Relaxed structures from a DFT study of these cases:
- interstitial P in TiSi2 (Fddd)
- off-center P on Ti's site in TiSi2 (Fddd)
- P on Si's site in TiSi2 (Fddd)

They can include metastable forms and reference structures, such as a clean host or a free molecule. Learned potentials proposed many of the starting structures, and made any amorphous part.

A periodic cell (PSi128Ti64), relaxed in r2SCAN:
193
Lattice="9.5576 8.2293 8.5228 -9.5576 -8.2293 8.5228 9.5576 -8.2293 -8.5228" pbc="T T T"
Si 8.359 -8.95 -6.395
Si 4.775 -11 -4.257
Si 7.167 -9.572 -4.269
Si 7.164 -6.924 -4.27
Si 9.578 -5.487 -4.25
Ti 7.11 -4.174 -4.318
Ti 12.021 -4.168 -4.244
Si 5.982 -8.941 -2.15
Si 8.371 -4.828 -2.158
Si 5.959 -3.396 -2.151
Si 3.574 -13.059 -2.124
Ti 3.577 -10.287 -2.129
Si 3.586 -7.509 -2.138
Si 8.362 -7.506 -2.136
Ti 5.974 -6.172 -2.144
Ti 10.764 -6.235 -2.132
Si 13.212 -4.902 -2.122
Si 3.571 -4.834 -2.131
Ti 3.569 -2.059 -2.124
Si 10.939 -3.71 -1.912
Si -0.007 -15.132 0.006
Si 2.393 -13.684 0.002
Ti -0.002 -12.352 0.023
Si 2.392 -11.005 0.019
Si 0.031 -9.571 -0.012
Si 4.818 -9.592 -0.043
Ti 2.393 -8.221 -0.017
Ti 7.173 -8.233 -0.012
Si 4.784 -6.89 -0.016
Si 9.553 -6.913 0.002
Si 7.168 -5.452 -0.013
Si 11.951 -5.481 0.015
Si 2.388 -5.447 -0.007
Ti 4.777 -4.117 -0.008
Ti 9.532 -4.136 0.033
Si 2.377 -2.783 0
Si 7.164 -2.779 -0.021
Si 11.97 -2.738 0.043
Si 4.738 -1.361 0.036
Si 9.529 -1.376 0.005
Si 14.337 -1.347 -0.014
Ti 2.379 -0.001 0.01
Ti 7.162 0.005 0.012
Ti 11.955 -0.004 0.013
Ti 16.72 -0.013 -0.006
P -1.363 -11.866 1.944
Si 3.696 -8.909 2.021
Si -1.131 -8.767 2.024
Ti -1.209 -14.39 2.133
Si 3.611 -11.622 2.137
Ti 5.99 -10.286 2.117
Si 8.371 -8.949 2.125
Si 1.237 -7.471 2.121
Si 6.003 -7.482 2.112
Ti -1.189 -6.156 2.134
Ti 3.597 -6.158 2.118
Ti 8.369 -6.163 2.125
Si 1.2 -4.82 2.127
Si 5.981 -4.83 2.12
Si 10.756 -4.842 2.14
Si -1.194 -3.39 2.13
Si 3.586 -3.391 2.123
Si 8.355 -3.382 2.138
Si 13.144 -3.409 2.145
Ti 1.193 -2.054 2.13
Ti 5.976 -2.055 2.127
Ti 10.744 -2.061 2.139
Ti 15.526 -2.066 2.127
Si 3.574 -0.712 2.145
Si 8.356 -0.72 2.135
Si 13.139 -0.738 2.134
Si 1.188 0.722 2.134
Si 5.971 0.722 2.134
Si 10.744 0.717 2.13
Si 15.523 0.693 2.124
Ti 13.121 2.035 2.124
Ti 3.588 2.056 2.134
Ti 8.362 2.053 2.129
Si 1.244 -13.089 2.156
Ti 1.19 -10.294 2.18
Si -0.932 -10.535 3.644
Si 2.664 -9.346 4.096
Ti 4.823 -8.191 4.249
Si -2.413 -6.828 4.248
Si 4.79 -5.428 4.248
Si 4.82 -11.02 4.26
Si 7.183 -9.561 4.252
Ti 0 -8.179 4.26
Ti 9.556 -8.229 4.262
Si 7.187 -6.889 4.258
Si 2.412 -6.831 4.271
Si 0 -5.416 4.26
Si 9.556 -5.448 4.265
Ti -2.393 -4.103 4.261
Ti 2.392 -4.105 4.256
Ti 7.171 -4.117 4.258
Ti 11.94 -4.112 4.27
Si 0 -2.766 4.26
Si 4.777 -2.771 4.252
Si 9.555 -2.788 4.267
Si 2.391 -1.347 4.266
Si 7.17 -1.341 4.264
Si 11.944 -1.338 4.261
Ti 0.001 -0.007 4.263
Ti 4.786 -0.008 4.264
Ti 9.555 -0.007 4.261
Ti 14.332 -0.003 4.255
Si 2.403 1.299 4.259
Si 7.177 1.327 4.261
Si 11.935 1.328 4.261
Si 4.815 2.759 4.252
Si 9.556 2.777 4.26
Si 14.294 2.758 4.268
Ti 7.176 4.111 4.261
Ti 11.937 4.112 4.258
Si -2.665 -9.339 4.407
Si 0.948 -10.548 4.892
Ti -1.202 -10.281 6.33
Ti 3.562 -10.298 6.374
Si 5.973 -8.967 6.384
Si -6.005 -7.487 6.406
Si -1.235 -7.472 6.4
Si 3.596 -7.498 6.398
Si 8.36 -7.514 6.392
Ti -3.6 -6.16 6.398
Ti 1.186 -6.161 6.386
Ti 5.967 -6.18 6.379
Ti 10.741 -6.168 6.401
Si -1.203 -4.823 6.392
Si 3.582 -4.836 6.383
Si 8.36 -4.845 6.396
Si -3.588 -3.39 6.392
Si 1.191 -3.397 6.388
Si 5.955 -3.416 6.363
Si 10.749 -3.388 6.403
Ti -1.195 -2.058 6.388
Ti 3.586 -2.071 6.394
Ti 8.365 -2.063 6.395
Si 1.197 -0.74 6.394
Si 5.973 -0.741 6.39
Si 10.758 -0.721 6.383
Si 3.595 0.693 6.394
Si 8.366 0.718 6.392
Ti 5.986 2.038 6.396
Ti 10.75 2.054 6.391
Si 8.365 3.385 6.391
Si 5.979 4.83 6.398
Si 10.746 4.836 6.39
Ti 8.359 6.168 6.392
Si -3.69 -8.92 6.491
Si 1.122 -8.787 6.505
Si -4.784 -6.894 8.53
Si -0.005 -6.893 8.526
Si 4.775 -6.904 8.517
Si 7.138 -5.492 8.495
Si -2.39 -5.45 8.524
Si 2.387 -5.45 8.517
Ti -4.778 -4.117 8.522
Ti 0 -4.12 8.52
Ti 4.773 -4.117 8.508
Si -2.378 -2.786 8.518
Si 2.383 -2.785 8.519
Si 7.113 -2.754 8.465
Si -0.001 -1.344 8.521
Si 4.766 -1.338 8.54
Ti 2.391 -0.01 8.526
Ti 7.158 -0.012 8.509
Si 4.779 1.325 8.524
Si 9.559 1.339 8.518
Si 7.165 2.779 8.525
Ti 4.779 4.108 8.532
Ti 9.554 4.113 8.522
Si 7.168 5.444 8.522
Si 9.552 6.89 8.522
Si 5.868 -4.919 10.631
Si -3.571 -4.836 10.647
Si 3.57 -3.399 10.641
Si 5.955 0.732 10.642
Si 1.188 -4.844 10.652
Si -1.191 -3.394 10.651
Ti 1.195 -2.062 10.652
Ti 6.01 -2.084 10.662
Si 3.575 -0.734 10.66
Si 1.194 0.715 10.654
Ti 3.585 2.051 10.66
Si 5.97 3.399 10.658
Si -0.002 -2.782 12.783
Si 4.741 -2.79 12.774
Si 2.372 -1.333 12.791
Ti 4.732 0.039 12.791
Si 2.368 1.344 12.788
Si 4.763 2.803 12.79
Si 1.185 -0.721 14.92

A periodic cell (PSi128Ti64), relaxed in r2SCAN:
193
Lattice="9.5576 8.2293 8.5228 -9.5576 -8.2293 8.5228 9.5576 -8.2293 -8.5228" pbc="T T T"
Si 8.275 -9.018 -6.367
Ti 8.398 -6.178 -6.381
P 10.752 -6.172 -5.379
Si 4.778 -11.01 -4.261
Ti 4.78 -8.228 -4.261
Ti 9.584 -8.186 -4.279
Si 7.141 -6.905 -4.261
Si 4.77 -5.444 -4.255
Ti 11.92 -4.158 -4.279
Si 7.151 -9.57 -4.237
Si 9.282 -5.296 -3.979
Si 3.609 -13.039 -2.16
Ti 3.592 -10.281 -2.135
Si 5.968 -8.942 -2.122
Si 3.58 -7.503 -2.132
Si 8.36 -7.498 -2.132
Ti 5.961 -6.17 -2.119
Ti 10.752 -6.172 -2.084
Si 3.577 -4.833 -2.129
Si 13.145 -4.846 -2.132
Si 5.941 -3.363 -2.122
Si 10.75 -3.387 -2.124
Ti 13.135 -2.065 -2.126
Si 8.203 -4.756 -1.973
Si 2.452 -13.767 -0.112
Ti 4.78 -12.339 -0.007
Si 2.393 -10.959 -0.024
Si 4.786 -9.554 -0.001
Ti 2.386 -8.229 0
Ti 7.164 -8.231 0.004
Si 0 -6.888 0
Si 4.766 -6.898 0.004
Si 9.549 -6.889 0.012
Si 2.39 -5.456 0
Si 11.955 -5.455 0.012
Ti 0.004 -4.114 0
Ti 4.775 -4.119 0.006
Ti 9.563 -4.109 0.02
Si 2.403 -2.8 -0.009
Si 7.166 -2.772 0.006
Si 11.952 -2.78 0.004
Si 4.791 -1.343 -0.007
Si 9.56 -1.333 0.001
Si 14.335 -1.337 0.002
Ti 11.949 0 0.002
Si 7.114 -5.49 0.059
Si 1.492 -12.68 1.772
Si 0.897 0.336 1.772
Si -1.191 -11.611 2.106
Ti 5.977 -10.282 2.134
Ti 1.194 -10.226 2.128
Si 8.36 -8.953 2.13
Si -1.199 -8.943 2.135
Si 3.588 -8.932 2.131
Si 1.194 -7.492 2.132
Si 5.971 -7.509 2.134
Ti -1.191 -6.174 2.135
Ti 3.581 -6.17 2.135
Ti 8.36 -6.176 2.136
Si 1.196 -4.852 2.132
Si 5.955 -4.824 2.149
Si 10.754 -4.834 2.132
Si -1.198 -3.412 2.131
Si 3.588 -3.401 2.135
Si 8.36 -3.394 2.131
Si 13.144 -3.391 2.13
Ti 1.195 -2.118 2.128
Ti 5.969 -2.057 2.133
Ti 10.753 -2.057 2.129
Ti 15.528 -2.062 2.134
Si 3.58 -0.733 2.106
Si 8.365 -0.719 2.127
Si 13.141 -0.722 2.132
Si 5.976 0.723 2.133
Si 10.753 0.722 2.13
Si 15.525 0.724 2.123
Ti 3.549 2.063 2.142
Ti 8.358 2.056 2.131
Ti 13.146 2.059 2.131
Si 3.672 -11.555 2.156
Si -0.004 -10.985 4.244
Si 9.555 -5.445 4.243
Si 2.393 -1.359 4.244
Ti -2.415 -12.313 4.266
Si 4.796 -11.004 4.286
Si -2.393 -9.55 4.262
Si 2.393 -9.558 4.269
Si 7.168 -9.563 4.262
Ti 0.002 -8.224 4.264
Ti 4.777 -8.233 4.264
Ti 9.555 -8.229 4.252
Si -2.382 -6.883 4.27
Si 2.389 -6.893 4.265
Si 7.156 -6.888 4.252
Si -4.767 -5.456 4.252
Si 0 -5.45 4.265
Si 4.772 -5.461 4.27
Ti -2.388 -4.111 4.264
Ti 2.387 -4.12 4.264
Ti 7.165 -4.113 4.255
Ti 11.95 -4.115 4.252
Si -0.004 -2.786 4.269
Si 4.782 -2.794 4.262
Si 9.558 -2.778 4.254
Si 7.183 -1.343 4.256
Si 11.948 -1.334 4.259
Ti 4.805 -0.031 4.266
Ti 9.56 -0.001 4.259
Si 7.177 1.329 4.268
Si 11.946 1.337 4.259
Si 4.806 2.791 4.262
Si 9.559 2.778 4.259
Ti 7.167 4.113 4.261
Si 2.665 1.181 4.544
Ti 10.752 -6.172 6.34
Ti -5.979 -10.276 6.388
Ti -1.197 -10.278 6.392
Si 1.194 -8.952 6.396
Si 5.965 -8.956 6.396
Si -3.581 -8.94 6.388
Si -5.961 -7.494 6.363
Si -1.194 -7.506 6.396
Si 3.584 -7.512 6.395
Si 8.338 -7.535 6.363
Ti -3.582 -6.165 6.392
Ti 1.195 -6.172 6.396
Ti 5.972 -6.179 6.392
Si 8.351 -4.85 6.363
Si -1.194 -4.832 6.395
Si 3.583 -4.838 6.396
Si -3.576 -3.388 6.396
Si 1.195 -3.392 6.396
Si 5.971 -3.404 6.388
Si 10.762 -3.392 6.371
Ti 3.586 -2.066 6.392
Ti 8.368 -2.068 6.388
Ti -1.188 -2.05 6.397
Si 6.006 -0.751 6.4
Si 1.197 -0.727 6.399
Si 10.755 -0.719 6.387
Si 8.37 0.718 6.394
Ti 5.986 2.055 6.404
Ti 10.752 2.057 6.391
Si 8.367 3.389 6.391
Si 5.979 4.828 6.4
Si 10.749 4.833 6.387
Ti 8.355 6.166 6.388
Si 3.744 0.641 6.55
Si 9.495 -6.807 8.411
Ti -7.138 -8.252 8.456
Ti -2.387 -8.228 8.523
Ti 7.167 -8.234 8.516
Si -4.769 -6.903 8.526
Si 0.001 -6.892 8.526
Si 4.776 -6.895 8.521
Si 2.388 -5.452 8.526
Si -2.387 -5.449 8.521
Si 7.158 -5.441 8.526
Ti -0.002 -4.115 8.524
Ti 4.777 -4.116 8.523
Ti 9.527 -4.092 8.456
Si -2.388 -2.778 8.525
Si 2.387 -2.782 8.523
Si 7.156 -2.772 8.516
Si -0.005 -1.335 8.527
Si 4.781 -1.343 8.528
Si 9.544 -1.315 8.514
Ti 2.384 -0.005 8.542
Ti 7.172 0.004 8.529
Si 7.181 2.783 8.527
Ti 4.783 4.117 8.526
Si 7.161 5.439 8.521
Si 9.554 6.844 8.498
Si 4.833 1.376 8.582
Si -3.578 -4.838 10.645
Si 1.194 -4.837 10.653
Si 5.971 -4.837 10.656
Si -1.194 -3.393 10.655
Si 3.582 -3.395 10.65
Ti 1.194 -2.057 10.652
Ti 5.978 -2.058 10.655
Si 3.587 -0.721 10.654
Si 1.193 0.72 10.655
Si 5.992 0.71 10.671
Ti 3.587 2.061 10.659
Si 5.976 3.395 10.657
Ti 2.387 -4.114 12.782
Si -0.001 -2.781 12.782
Si 4.764 -2.772 12.778
Si 2.389 -1.337 12.777
Ti 4.782 -0.001 12.778
Si 2.392 1.33 12.766
Si 1.185 -0.722 14.894

A periodic cell (PSi128Ti64), relaxed in r2SCAN:
193
Lattice="9.5576 8.2293 8.5228 -9.5576 -8.2293 8.5228 9.5576 -8.2293 -8.5228" pbc="T T T"
Si 8.352 -8.972 -6.399
Ti 8.322 -6.191 -6.376
Si 7.161 -9.584 -4.262
Si 7.092 -6.951 -4.268
Si 4.773 -5.447 -4.256
Si 9.347 -5.77 -4.017
Si 3.61 -13.023 -2.175
Ti 3.588 -10.291 -2.136
Si 5.971 -8.958 -2.132
Si 3.583 -7.507 -2.129
Si 8.36 -7.533 -2.122
Ti 5.973 -6.174 -2.125
Ti 10.777 -6.186 -2.096
Si 3.58 -4.841 -2.13
Si 8.328 -4.781 -2.074
Si 13.143 -4.834 -2.149
Si 5.969 -3.397 -2.143
Si 10.789 -3.438 -2.104
Ti 3.584 -2.064 -2.133
Ti 8.345 -2.054 -2.105
Ti 13.143 -2.05 -2.118
Si 2.572 -13.97 -0.207
Si 2.356 -10.891 -0.066
Si 0.013 -15.117 0.017
Si 4.796 -9.552 -0.01
Ti 2.381 -8.226 0.002
Ti 7.166 -8.231 0.001
Si 4.777 -6.89 0.001
Si 9.552 -6.895 0.007
Si 2.388 -5.454 0
Si 7.158 -5.466 0.016
Si 11.953 -5.437 0.01
Ti -0.002 -4.115 0
Ti 4.781 -4.126 -0.003
Ti 9.561 -4.114 0.013
Ti 14.331 -4.109 -0.002
Si 2.39 -2.795 -0.003
Si 7.166 -2.794 0.011
Si 11.955 -2.769 0.012
Si 4.787 -1.362 -0.001
Si 9.563 -1.335 0.004
Si 14.338 -1.332 0.002
Ti 2.4 -0.057 0
Ti 7.179 -0.015 -0.003
Ti 11.946 0 -0.001
Ti -0.009 -12.344 0.067
Si 2.046 -12.68 1.58
Si -1.481 -11.373 1.939
Ti 1.181 -10.267 2.14
Ti 6.008 -10.253 2.138
Si -1.219 -8.884 2.148
Si 3.604 -8.898 2.118
Si 8.375 -8.944 2.131
Si 1.193 -7.483 2.129
Si 5.985 -7.486 2.136
Ti -1.198 -6.159 2.128
Ti 3.585 -6.165 2.132
Ti 8.363 -6.169 2.135
Si 1.194 -4.824 2.129
Si 5.972 -4.829 2.137
Si 10.752 -4.841 2.135
Si -1.198 -3.396 2.133
Si 3.584 -3.403 2.123
Si 8.365 -3.391 2.136
Si 13.14 -3.393 2.135
Ti 1.194 -2.058 2.128
Ti 5.979 -2.061 2.131
Ti 10.752 -2.06 2.134
Ti 15.525 -2.056 2.132
Si 3.596 -0.753 2.132
Si 8.37 -0.725 2.133
Si 13.133 -0.724 2.131
Si 1.205 0.691 2.125
Si 6.007 0.704 2.14
Si 10.752 0.723 2.131
Si 15.499 0.71 2.116
Ti 3.65 2.004 2.118
Ti 8.37 2.057 2.13
Ti 13.134 2.059 2.132
Si 3.822 -11.427 2.244
P 0.174 -12.544 2.842
Ti -2.359 -12.346 4.242
Ti 2.37 -12.34 4.2
Si 4.765 -2.766 4.243
Si 2.382 1.346 4.246
Si 4.861 -10.978 4.343
Si -2.404 -9.543 4.276
Si 2.438 -9.524 4.263
Si 7.19 -9.543 4.273
Ti 0.003 -8.205 4.26
Ti 4.789 -8.216 4.266
Ti 9.562 -8.22 4.265
Si -2.394 -6.881 4.257
Si 2.393 -6.876 4.262
Si 7.174 -6.888 4.268
Si 0 -5.444 4.26
Si 4.779 -5.447 4.262
Si 9.55 -5.44 4.257
Ti -2.393 -4.12 4.262
Ti 2.388 -4.113 4.258
Ti 7.17 -4.112 4.264
Ti 11.939 -4.112 4.26
Si -0.002 -2.79 4.26
Si 9.555 -2.775 4.262
Si 14.334 -2.785 4.259
Si 2.389 -1.33 4.257
Si 7.166 -1.334 4.258
Si 11.944 -1.334 4.264
Ti -0.006 -0.048 4.25
Ti 4.778 0.004 4.256
Ti 9.558 -0.001 4.263
Ti 14.326 -0.009 4.263
Si 7.178 1.34 4.266
Si 11.943 1.333 4.261
Si 4.795 2.781 4.257
Si 9.561 2.781 4.262
Ti 7.178 4.117 4.27
Ti 11.949 4.114 4.261
Si 0.11 -10.796 4.435
Si 5.925 -3.423 6.345
Si -3.589 -8.955 6.393
Si 1.195 -8.946 6.396
Si 5.975 -8.946 6.399
Si -5.973 -7.534 6.38
Si -1.201 -7.5 6.392
Si 3.584 -7.503 6.394
Si 8.362 -7.506 6.399
Ti -3.584 -6.173 6.384
Ti 1.19 -6.175 6.391
Ti 5.97 -6.172 6.393
Ti 10.73 -6.189 6.361
Si -1.195 -4.837 6.391
Si 3.57 -4.841 6.388
Si 8.36 -4.831 6.412
Si -3.58 -3.398 6.401
Si 1.192 -3.397 6.39
Si 10.729 -3.42 6.402
Ti -1.197 -2.06 6.392
Ti 3.576 -2.057 6.382
Ti 8.359 -2.049 6.379
Si 1.197 -0.736 6.393
Si 5.969 -0.716 6.382
Si 10.749 -0.724 6.388
Si 3.584 0.723 6.385
Si 8.363 0.725 6.39
Ti 5.975 2.059 6.391
Ti 10.753 2.054 6.393
Si 8.371 3.389 6.393
Si 6.002 4.818 6.423
Si 10.751 4.831 6.391
Ti 8.365 6.171 6.398
Si 7.035 -2.73 8.4
Ti 7.168 -8.224 8.525
Si -4.713 -6.955 8.515
Si 0.002 -6.898 8.524
Si 4.765 -6.888 8.517
Si -2.383 -5.452 8.517
Si 7.146 -5.45 8.531
Si 2.382 -5.448 8.522
Ti -4.793 -4.127 8.532
Ti -0.003 -4.116 8.522
Ti 4.762 -4.112 8.511
Si -2.387 -2.79 8.526
Si 2.379 -2.775 8.517
Si -0.002 -1.338 8.522
Si 4.744 -1.305 8.507
Si 9.528 -1.305 8.514
Ti 2.381 0.012 8.517
Ti 7.156 0.012 8.517
Si 4.77 1.346 8.516
Si 9.552 1.347 8.521
Si 7.164 2.784 8.52
Si 7.173 5.461 8.534
Si 9.556 6.897 8.521
Si 3.568 -3.384 10.645
Ti 5.924 -2.011 10.648
Si 5.958 0.751 10.647
Si 5.971 3.405 10.648
Si -3.551 -4.847 10.653
Si 1.193 -4.835 10.654
Si 5.937 -4.841 10.653
Si -1.184 -3.387 10.66
Ti 1.192 -2.054 10.653
Si 3.563 -0.711 10.653
Si 1.193 0.726 10.653
Ti 3.582 2.061 10.651
Si 0.005 -2.776 12.787
Si 4.774 -2.789 12.781
Si 2.388 -1.34 12.784
Ti 4.779 -0.001 12.78
Si 2.392 1.335 12.778
Si 4.783 2.769 12.772
Si 1.19 -0.736 14.911

A periodic cell (PSi128Ti63), relaxed in r2SCAN:
192
Lattice="9.5576 8.2293 8.5228 -9.5576 -8.2293 8.5228 9.5576 -8.2293 -8.5228" pbc="T T T"
Si 8.364 -8.952 -6.391
Ti 8.37 -6.186 -6.384
Si 7.169 -9.567 -4.264
Si 7.167 -6.899 -4.255
Si 4.778 -5.449 -4.26
Si 9.542 -5.428 -4.247
Ti 11.956 -4.152 -4.231
Ti 3.598 -10.268 -2.183
Si 3.592 -13.072 -2.147
Si 5.981 -8.947 -2.137
Si 3.579 -7.503 -2.133
Si 8.367 -7.501 -2.127
Ti 5.972 -6.17 -2.126
Ti 10.754 -6.159 -2.133
Si 3.583 -4.836 -2.132
Si 8.365 -4.822 -2.125
Si 13.148 -4.831 -2.115
Si 5.972 -3.389 -2.123
Si 10.732 -3.379 -2.135
Ti 3.581 -2.056 -2.129
Ti 8.367 -2.06 -2.132
Si 2.516 -11.173 -0.165
Si 2.391 -13.702 0.003
Ti 0.023 -12.319 0.001
Ti 4.775 -12.345 0.015
Si 4.775 -9.567 -0.02
Ti 2.366 -8.254 0.001
Ti 7.165 -8.224 0
Si -0.002 -6.871 0.003
Si 4.771 -6.891 0.006
Si 9.561 -6.892 0
Si 11.948 -5.452 0.004
Si 2.391 -5.444 -0.004
Si 7.168 -5.448 0.001
Ti 0.001 -4.106 0.001
Ti 4.777 -4.117 0.003
Ti 9.557 -4.116 0.004
Si 2.389 -2.775 0.002
Si 7.166 -2.778 -0.003
Si 11.946 -2.781 -0.009
Si 0.001 -1.34 0.002
Si 4.775 -1.343 0.003
Si 9.559 -1.334 -0.009
Si 14.338 -1.337 -0.003
Ti 2.388 -0.008 0.001
Ti 7.164 -0.001 0.003
Ti 11.948 0.001 0.004
Ti 16.728 0.003 0.003
P 1.195 -10.287 1.371
Si -1.263 -11.708 2.137
Ti 5.961 -10.289 2.136
Si 3.653 -8.865 2.137
Si 8.361 -8.947 2.129
Si 5.968 -7.505 2.137
Ti -1.191 -6.156 2.14
Ti 3.577 -6.157 2.139
Ti 8.362 -6.173 2.13
Si 1.2 -4.832 2.137
Si 5.975 -4.838 2.132
Si 10.751 -4.836 2.127
Si -1.194 -3.394 2.135
Si 3.583 -3.392 2.132
Si 8.355 -3.397 2.122
Si 13.141 -3.389 2.119
Ti 1.195 -2.057 2.134
Ti 5.972 -2.059 2.126
Ti 10.752 -2.057 2.115
Ti 15.533 -2.055 2.126
Si 3.583 -0.721 2.135
Si 8.363 -0.725 2.119
Si 13.15 -0.717 2.122
Si 1.19 0.718 2.137
Si 5.974 0.718 2.132
Si 10.753 0.721 2.127
Si 15.53 0.724 2.132
Ti 3.581 2.042 2.14
Ti 8.365 2.055 2.132
Ti 13.142 2.058 2.13
Si 1.184 -13.206 2.167
Si 3.698 -11.709 2.211
Si -1.308 -8.865 2.211
Si 1.205 -7.367 2.167
Si 0.079 -10.921 4.195
Si 2.31 -9.652 4.195
Ti 11.953 -4.118 4.245
Si 9.556 -2.771 4.225
Si 14.347 -2.787 4.244
Si 7.158 -1.327 4.244
Si 11.949 -1.343 4.225
Ti 9.552 0.003 4.245
Ti -2.385 -12.328 4.273
Si 4.799 -10.99 4.296
Si -2.409 -9.583 4.296
Si 7.176 -9.566 4.26
Ti -4.788 -8.223 4.27
Ti -0.009 -8.192 4.292
Ti 4.775 -8.245 4.273
Ti 9.555 -8.23 4.26
Si -2.393 -6.888 4.267
Si 2.405 -6.916 4.276
Si 7.169 -6.895 4.263
Si -4.775 -5.45 4.258
Si 9.559 -5.454 4.258
Si 0.004 -5.436 4.274
Si 4.78 -5.445 4.268
Ti -2.385 -4.117 4.264
Ti 2.394 -4.102 4.269
Ti 7.17 -4.113 4.259
Si -0.001 -2.773 4.266
Si 4.778 -2.777 4.259
Si 2.39 -1.342 4.266
Ti -0.004 -0.012 4.269
Ti 4.775 0.003 4.264
Ti 14.335 -0.001 4.259
Si 2.385 1.321 4.274
Si 7.164 1.335 4.258
Si 11.945 1.34 4.258
Si 4.782 2.773 4.267
Si 9.559 2.78 4.263
Ti 7.177 4.109 4.27
Si 10.736 -3.385 6.341
Ti 8.349 -2.076 6.34
Si 10.769 -0.73 6.341
Ti 3.58 -10.284 6.391
Si 1.215 -8.965 6.387
Si 5.975 -8.955 6.4
Si -3.593 -8.942 6.4
Si -5.979 -7.51 6.396
Si -1.201 -7.513 6.408
Si 3.582 -7.522 6.398
Si 8.364 -7.508 6.391
Ti -3.591 -6.17 6.396
Ti 1.193 -6.185 6.39
Ti 5.975 -6.174 6.396
Ti 10.752 -6.168 6.391
Si -1.197 -4.829 6.397
Si 3.58 -4.843 6.396
Si 8.368 -4.841 6.389
Si -3.584 -3.383 6.393
Si 1.192 -3.396 6.396
Si 5.966 -3.397 6.386
Ti -1.195 -2.052 6.395
Ti 3.585 -2.062 6.395
Si 1.197 -0.718 6.396
Si 5.974 -0.732 6.393
Si 3.587 0.714 6.397
Si 8.355 0.728 6.375
Ti 5.98 2.055 6.396
Ti 10.752 2.054 6.391
Si 8.369 3.395 6.396
Si 5.982 4.828 6.4
Si 10.753 4.833 6.391
Ti 8.366 6.171 6.394
Si 9.431 -1.171 8.358
Si -4.778 -6.903 8.528
Si -0.001 -6.892 8.526
Si 4.779 -6.896 8.524
Si 9.556 -6.9 8.519
Si -2.39 -5.452 8.527
Si 2.386 -5.452 8.522
Si 7.176 -5.453 8.528
Ti -0.003 -4.114 8.528
Ti 4.782 -4.119 8.523
Si -2.382 -2.779 8.53
Si 2.39 -2.78 8.525
Si 7.172 -2.777 8.503
Si 0 -1.335 8.525
Si 4.772 -1.336 8.53
Ti 2.392 0 8.528
Ti 7.172 0.001 8.538
Si 4.779 1.338 8.527
Si 7.168 2.788 8.528
Ti 4.783 4.115 8.526
Si 7.172 5.458 8.526
Si -3.574 -4.848 10.667
Si 1.196 -4.835 10.655
Si 5.979 -4.839 10.66
Si -1.195 -3.4 10.659
Si 3.586 -3.397 10.652
Ti 1.195 -2.057 10.654
Ti 5.986 -2.055 10.659
Si 3.585 -0.715 10.659
Si 1.193 0.72 10.655
Si 5.963 0.734 10.667
Ti 3.582 2.059 10.655
Si 5.973 3.396 10.654
Ti 2.392 -4.114 12.783
Si 0.001 -2.777 12.785
Si 4.771 -2.778 12.783
Si 2.388 -1.337 12.785
Si 2.388 1.335 12.786
Si 1.194 -0.718 14.914
